Relaxed surfaces of Ag3Pt4Au5 (P-3m1)

Miller indices refer to the conventional cell with roughly a = 2.8 Å, c = 28.8 Å. A slab's termination, or an adsorbate's site, needn't be the most stable one. Unless it was free, the lattice is the bulk crystal's, which may come from another functional.

A (0001) slab (3 Ag, 5 Au and 4 Pt atoms), relaxed in RPBE with the first 6 atoms held:
12
Lattice="2.8752 0 0 -1.4376 2.49 0 0 0 41.1011" pbc="T T F"
Au 0 1.66 5.907
Au 1.438 0.83 8.461
Pt 0 0 10.862
Ag 0 1.66 13.246
Pt 1.438 0.83 15.641
Ag 0 0 18.035
Pt 0 1.66 20.425
Ag 1.438 0.83 22.818
Pt 0 0 25.2
Au 0 1.66 27.609
Au 1.438 0.83 30.082
Au 0 0 32.643

A (0001) slab with OH added as an adsorbate (21 Ag, 35 Au, 1 H, 1 O and 28 Pt atoms), relaxed in RPBE with the first 42 atoms held:
86
Lattice="-1.4376 7.47 0 -7.188 2.49 0 0 0 41.1011" pbc="T T F"
Au 0 0 5.945
Au -4.313 2.49 5.945
Au -1.438 2.49 5.945
Au -5.75 4.98 5.945
Au -2.875 4.98 5.945
Au -7.188 7.47 5.945
Au -4.313 7.47 5.945
Au -1.438 0.83 8.505
Au -5.75 3.32 8.505
Au -2.875 3.32 8.505
Au -7.188 5.81 8.505
Au -4.313 5.81 8.505
Au -1.438 5.81 8.505
Au -5.75 8.3 8.505
Au -2.875 1.66 10.978
Au -7.188 4.15 10.978
Au -4.313 4.15 10.978
Au -1.438 4.15 10.978
Au -5.75 6.64 10.978
Au -2.875 6.64 10.978
Au -7.188 9.13 10.978
Pt 0 0 13.392
Pt -4.313 2.49 13.392
Pt -1.438 2.49 13.392
Pt -5.75 4.98 13.392
Pt -2.875 4.98 13.392
Pt -7.188 7.47 13.392
Pt -4.313 7.47 13.392
Ag -1.438 0.83 15.777
Ag -5.75 3.32 15.777
Ag -2.875 3.32 15.777
Ag -7.188 5.81 15.777
Ag -4.313 5.81 15.777
Ag -1.438 5.81 15.777
Ag -5.75 8.3 15.777
Pt -2.875 1.66 18.172
Pt -7.188 4.15 18.172
Pt -4.313 4.15 18.172
Pt -1.438 4.15 18.172
Pt -5.75 6.64 18.172
Pt -2.875 6.64 18.172
Pt -7.188 9.13 18.172
Ag -7.182 2.49 20.561
Ag -4.307 2.49 20.56
Ag -1.432 2.49 20.561
Ag -5.744 4.98 20.561
Ag -2.869 4.98 20.561
Ag -7.182 7.47 20.56
Ag -4.307 7.47 20.562
Pt -5.737 3.321 22.949
Pt -7.177 5.811 22.949
Pt -1.425 0.83 22.951
Pt -2.864 3.321 22.951
Pt -4.3 5.811 22.951
Pt -1.426 5.811 22.951
Pt -5.74 8.301 22.95
Ag -2.857 1.661 25.336
Ag -7.171 4.151 25.339
Ag -4.293 4.152 25.341
Ag -1.419 4.152 25.344
Ag -5.738 6.643 25.339
Ag -2.858 6.636 25.344
Ag -7.171 9.132 25.341
Pt -7.171 2.488 27.719
Pt -4.282 2.494 27.72
Pt -1.421 2.491 27.72
Pt -5.72 4.986 27.711
Pt -2.846 4.972 27.749
Pt -7.175 7.485 27.736
Pt -4.288 7.471 27.712
Au -1.399 0.839 30.148
Au -5.704 3.331 30.085
Au -7.156 5.831 30.081
Au -4.261 5.823 30.125
Au -5.702 8.314 30.119
Au -2.829 3.3 30.19
Au -1.422 5.837 30.189
Au -7.029 4.219 32.553
Au -5.664 6.688 32.555
Au -7.047 9.196 32.638
Au -2.753 1.77 32.744
Au -4.195 4.217 32.652
Au -1.304 4.216 32.676
Au -2.715 6.671 32.742
O -3.567 7.887 34.535
H -1.368 0.853 34.959

A (0001) slab with OH added as an adsorbate (21 Ag, 35 Au, 1 H, 1 O and 28 Pt atoms), relaxed in RPBE with the first 42 atoms held:
86
Lattice="-1.4376 7.47 0 -7.188 2.49 0 0 0 41.1011" pbc="T T F"
Au 0 0 5.945
Au -4.313 2.49 5.945
Au -1.438 2.49 5.945
Au -5.75 4.98 5.945
Au -2.875 4.98 5.945
Au -7.188 7.47 5.945
Au -4.313 7.47 5.945
Au -1.438 0.83 8.505
Au -5.75 3.32 8.505
Au -2.875 3.32 8.505
Au -7.188 5.81 8.505
Au -4.313 5.81 8.505
Au -1.438 5.81 8.505
Au -5.75 8.3 8.505
Au -2.875 1.66 10.978
Au -7.188 4.15 10.978
Au -4.313 4.15 10.978
Au -1.438 4.15 10.978
Au -5.75 6.64 10.978
Au -2.875 6.64 10.978
Au -7.188 9.13 10.978
Pt 0 0 13.392
Pt -4.313 2.49 13.392
Pt -1.438 2.49 13.392
Pt -5.75 4.98 13.392
Pt -2.875 4.98 13.392
Pt -7.188 7.47 13.392
Pt -4.313 7.47 13.392
Ag -1.438 0.83 15.777
Ag -5.75 3.32 15.777
Ag -2.875 3.32 15.777
Ag -7.188 5.81 15.777
Ag -4.313 5.81 15.777
Ag -1.438 5.81 15.777
Ag -5.75 8.3 15.777
Pt -2.875 1.66 18.172
Pt -7.188 4.15 18.172
Pt -4.313 4.15 18.172
Pt -1.438 4.15 18.172
Pt -5.75 6.64 18.172
Pt -2.875 6.64 18.172
Pt -7.188 9.13 18.172
Ag 0 0.001 20.561
Ag -4.314 2.491 20.561
Ag -1.438 2.49 20.562
Ag -5.751 4.981 20.562
Ag -2.876 4.981 20.56
Ag -7.189 7.47 20.561
Ag -4.313 7.471 20.561
Pt -5.751 8.301 22.949
Pt -1.439 0.831 22.952
Pt -5.751 3.321 22.952
Pt -2.876 3.321 22.951
Pt -7.189 5.811 22.952
Pt -4.314 5.81 22.95
Pt -1.439 5.811 22.951
Ag -2.88 1.662 25.341
Ag -7.19 4.152 25.342
Ag -4.313 4.15 25.341
Ag -1.438 4.154 25.341
Ag -5.751 6.644 25.341
Ag -2.879 6.641 25.341
Ag -7.188 9.129 25.341
Pt -7.188 2.492 27.717
Pt -4.324 2.494 27.732
Pt -1.442 2.491 27.718
Pt -5.754 4.983 27.717
Pt -2.877 4.982 27.722
Pt -7.188 7.464 27.733
Pt -4.309 7.479 27.73
Au -2.879 3.323 30.117
Au -4.319 5.817 30.111
Au -1.435 5.815 30.114
Au -5.751 8.306 30.118
Au -1.425 0.841 30.158
Au -5.767 3.336 30.161
Au -7.193 5.795 30.16
Au -2.894 1.683 32.642
Au -4.297 4.16 32.646
Au -1.448 4.179 32.648
Au -2.885 6.635 32.626
Au -5.73 6.67 32.641
Au -7.186 9.117 32.638
Au -7.185 4.175 32.747
O -7.237 4.006 34.845
H -7.002 4.882 35.198

A (0001) slab with OH added as an adsorbate (21 Ag, 35 Au, 1 H, 1 O and 28 Pt atoms), relaxed in RPBE with the first 42 atoms held:
86
Lattice="-1.4376 7.47 0 -7.188 2.49 0 0 0 41.1011" pbc="T T F"
Au -2.875 1.66 5.907
Au -7.188 4.15 5.907
Au -4.313 4.15 5.907
Au -1.438 4.15 5.907
Au -5.75 6.64 5.907
Au -2.875 6.64 5.907
Au -7.188 9.13 5.907
Au -1.438 0.83 8.461
Au -5.75 3.32 8.461
Au -2.875 3.32 8.461
Au -7.188 5.81 8.461
Au -4.313 5.81 8.461
Au -1.438 5.81 8.461
Au -5.75 8.3 8.461
Pt 0 0 10.862
Pt -4.313 2.49 10.862
Pt -1.438 2.49 10.862
Pt -5.75 4.98 10.862
Pt -2.875 4.98 10.862
Pt -7.188 7.47 10.862
Pt -4.313 7.47 10.862
Ag -2.875 1.66 13.246
Ag -7.188 4.15 13.246
Ag -4.313 4.15 13.246
Ag -1.438 4.15 13.246
Ag -5.75 6.64 13.246
Ag -2.875 6.64 13.246
Ag -7.188 9.13 13.246
Pt -1.438 0.83 15.641
Pt -5.75 3.32 15.641
Pt -2.875 3.32 15.641
Pt -7.188 5.81 15.641
Pt -4.313 5.81 15.641
Pt -1.438 5.81 15.641
Pt -5.75 8.3 15.641
Ag 0 0 18.035
Ag -4.313 2.49 18.035
Ag -1.438 2.49 18.035
Ag -5.75 4.98 18.035
Ag -2.875 4.98 18.035
Ag -7.188 7.47 18.035
Ag -4.313 7.47 18.035
Pt -2.873 1.66 20.425
Pt -7.184 4.149 20.426
Pt -4.31 4.149 20.426
Pt -1.435 4.15 20.426
Pt -5.747 6.639 20.426
Pt -2.872 6.638 20.425
Pt -7.184 9.13 20.426
Ag -1.432 0.827 22.817
Ag -5.745 3.319 22.819
Ag -2.868 3.318 22.817
Ag -7.18 5.808 22.816
Ag -4.306 5.808 22.819
Ag -1.431 5.808 22.818
Ag -5.743 8.299 22.818
Pt -7.178 2.488 25.201
Pt -4.301 2.49 25.199
Pt -1.423 2.485 25.199
Pt -5.74 4.978 25.207
Pt -2.865 4.978 25.2
Pt -7.173 7.461 25.199
Pt -4.307 7.462 25.206
Au -2.854 1.648 27.6
Au -7.174 4.145 27.619
Au -1.414 4.14 27.603
Au -4.286 4.156 27.62
Au -5.739 6.621 27.648
Au -2.862 6.637 27.613
Au -7.162 9.121 27.585
Au -5.699 3.314 30.039
Au -1.389 5.789 30.038
Au -1.399 0.816 30.148
Au -2.825 3.298 30.077
Au -5.699 8.272 30.086
Au -7.17 5.768 30.181
Au -4.264 5.826 30.172
Au -4.181 2.432 32.541
Au -8.444 9.854 32.544
Au -2.702 4.886 32.627
Au -5.582 4.891 32.669
Au -7.026 7.398 32.653
Au -1.236 2.44 32.78
Au -4.164 7.34 32.767
O -2.094 1.211 34.559
H -1.331 0.767 34.974

A (0001) slab with O2H added as an adsorbate (21 Ag, 35 Au, 1 H, 2 O and 28 Pt atoms), relaxed in RPBE with the first 42 atoms held:
87
Lattice="-1.4376 7.47 0 -7.188 2.49 0 0 0 41.1011" pbc="T T F"
Au 0 0 5.945
Au -4.313 2.49 5.945
Au -1.438 2.49 5.945
Au -5.75 4.98 5.945
Au -2.875 4.98 5.945
Au -7.188 7.47 5.945
Au -4.313 7.47 5.945
Au -1.438 0.83 8.505
Au -5.75 3.32 8.505
Au -2.875 3.32 8.505
Au -7.188 5.81 8.505
Au -4.313 5.81 8.505
Au -1.438 5.81 8.505
Au -5.75 8.3 8.505
Au -2.875 1.66 10.978
Au -7.188 4.15 10.978
Au -4.313 4.15 10.978
Au -1.438 4.15 10.978
Au -5.75 6.64 10.978
Au -2.875 6.64 10.978
Au -7.188 9.13 10.978
Pt 0 0 13.392
Pt -4.313 2.49 13.392
Pt -1.438 2.49 13.392
Pt -5.75 4.98 13.392
Pt -2.875 4.98 13.392
Pt -7.188 7.47 13.392
Pt -4.313 7.47 13.392
Ag -1.438 0.83 15.777
Ag -5.75 3.32 15.777
Ag -2.875 3.32 15.777
Ag -7.188 5.81 15.777
Ag -4.313 5.81 15.777
Ag -1.438 5.81 15.777
Ag -5.75 8.3 15.777
Pt -2.875 1.66 18.172
Pt -7.188 4.15 18.172
Pt -4.313 4.15 18.172
Pt -1.438 4.15 18.172
Pt -5.75 6.64 18.172
Pt -2.875 6.64 18.172
Pt -7.188 9.13 18.172
Ag -0.002 0.003 20.561
Ag -4.314 2.493 20.56
Ag -1.439 2.493 20.56
Ag -5.752 4.983 20.561
Ag -2.876 4.983 20.561
Ag -7.19 7.473 20.561
Ag -4.314 7.473 20.561
Pt -7.191 5.816 22.949
Pt -1.441 0.836 22.952
Pt -5.754 3.326 22.95
Pt -2.879 3.326 22.95
Pt -4.316 5.816 22.951
Pt -1.441 5.816 22.952
Pt -5.753 8.307 22.95
Ag -2.88 1.67 25.341
Ag -7.192 4.161 25.342
Ag -4.319 4.159 25.34
Ag -1.442 4.157 25.341
Ag -5.757 6.649 25.34
Ag -2.88 6.65 25.341
Ag -7.193 9.138 25.341
Pt -0.01 0.014 27.72
Pt -4.32 2.503 27.719
Pt -1.444 2.494 27.731
Pt -5.753 4.998 27.728
Pt -2.881 4.993 27.717
Pt -7.202 7.483 27.725
Pt -4.32 7.48 27.721
Au -5.76 3.34 30.116
Au -2.882 3.339 30.113
Au -7.196 5.825 30.113
Au -5.761 8.315 30.113
Au -1.449 0.828 30.169
Au -4.306 5.835 30.158
Au -1.458 5.837 30.151
Au -2.901 1.707 32.643
Au -7.188 4.189 32.645
Au -1.447 4.158 32.627
Au -5.78 6.68 32.642
Au -7.192 9.16 32.644
Au -4.336 4.173 32.65
Au -2.895 6.672 32.8
O -2.726 6.43 34.977
O -3.262 7.506 35.743
H -4.133 7.145 36.015

A (0001) slab with O2H added as an adsorbate (21 Ag, 35 Au, 1 H, 2 O and 28 Pt atoms), relaxed in RPBE with the first 42 atoms held:
87
Lattice="-1.4376 7.47 0 -7.188 2.49 0 0 0 41.1011" pbc="T T F"
Au -2.875 1.66 5.907
Au -7.188 4.15 5.907
Au -4.313 4.15 5.907
Au -1.438 4.15 5.907
Au -5.75 6.64 5.907
Au -2.875 6.64 5.907
Au -7.188 9.13 5.907
Au -1.438 0.83 8.461
Au -5.75 3.32 8.461
Au -2.875 3.32 8.461
Au -7.188 5.81 8.461
Au -4.313 5.81 8.461
Au -1.438 5.81 8.461
Au -5.75 8.3 8.461
Pt 0 0 10.862
Pt -4.313 2.49 10.862
Pt -1.438 2.49 10.862
Pt -5.75 4.98 10.862
Pt -2.875 4.98 10.862
Pt -7.188 7.47 10.862
Pt -4.313 7.47 10.862
Ag -2.875 1.66 13.246
Ag -7.188 4.15 13.246
Ag -4.313 4.15 13.246
Ag -1.438 4.15 13.246
Ag -5.75 6.64 13.246
Ag -2.875 6.64 13.246
Ag -7.188 9.13 13.246
Pt -1.438 0.83 15.641
Pt -5.75 3.32 15.641
Pt -2.875 3.32 15.641
Pt -7.188 5.81 15.641
Pt -4.313 5.81 15.641
Pt -1.438 5.81 15.641
Pt -5.75 8.3 15.641
Ag 0 0 18.035
Ag -4.313 2.49 18.035
Ag -1.438 2.49 18.035
Ag -5.75 4.98 18.035
Ag -2.875 4.98 18.035
Ag -7.188 7.47 18.035
Ag -4.313 7.47 18.035
Pt -2.876 1.663 20.426
Pt -7.188 4.151 20.427
Pt -4.313 4.151 20.426
Pt -1.438 4.152 20.427
Pt -5.751 6.641 20.425
Pt -2.874 6.641 20.425
Pt -7.188 9.132 20.427
Ag -1.437 0.834 22.816
Ag -5.751 3.324 22.82
Ag -2.876 3.323 22.818
Ag -7.188 5.814 22.818
Ag -4.314 5.813 22.815
Ag -1.439 5.814 22.818
Ag -5.751 8.304 22.816
Pt -7.188 2.495 25.205
Pt -4.313 2.495 25.204
Pt -1.437 2.493 25.2
Pt -5.752 4.986 25.204
Pt -2.879 4.986 25.199
Pt -7.187 7.479 25.201
Pt -4.314 7.476 25.2
Au -2.877 1.667 27.615
Au -7.196 4.156 27.611
Au -4.315 4.167 27.609
Au -1.439 4.161 27.597
Au -5.749 6.653 27.613
Au -2.878 6.653 27.61
Au -7.181 9.136 27.618
Au -1.46 0.842 30.143
Au -5.758 3.341 30.07
Au -2.886 3.342 30.07
Au -7.194 5.826 30.071
Au -4.317 5.845 30.129
Au -1.437 5.834 30.074
Au -5.736 8.307 30.159
Au -7.193 2.523 32.635
Au -1.45 2.539 32.627
Au -4.338 2.553 32.629
Au -5.785 5.016 32.635
Au -2.887 5.007 32.617
Au -7.222 7.512 32.644
Au -4.34 7.514 32.823
O -4.147 7.3 35.006
O -4.665 8.391 35.759
H -5.544 8.053 36.031
